Relaxed crystal structures

Sc2FeCo3P2 (Amm2), relaxed in PBE:
{"group": "Amm2", "cell": {"a": 3.668, "b": 3.661, "c": 16.109}, "sites": [["Sc", "2a", 0, 0, 0.0997], ["Sc", "2b", 0.5, 0, 0.8989], ["P", "2a", 0, 0, 0.326], ["P", "2b", 0.5, 0, 0.6722], ["Co", "2a", 0, 0, 0.4599], ["Co", "2b", 0.5, 0, 0.5381], ["Co", "2a", 0, 0, 0.7486], ["Fe", "2b", 0.5, 0, 0.2495]]}

LuCo2P (Cmcm), relaxed in PBE:
{"group": "Cmcm", "cell": {"a": 3.731, "b": 16.473, "c": 3.704}, "sites": [["Lu", "4c", 0, 0.0996, 0.25], ["P", "4c", 0, 0.3271, 0.25], ["Co", "4c", 0, 0.4604, 0.25], ["Co", "4c", 0, 0.7498, 0.25]]}
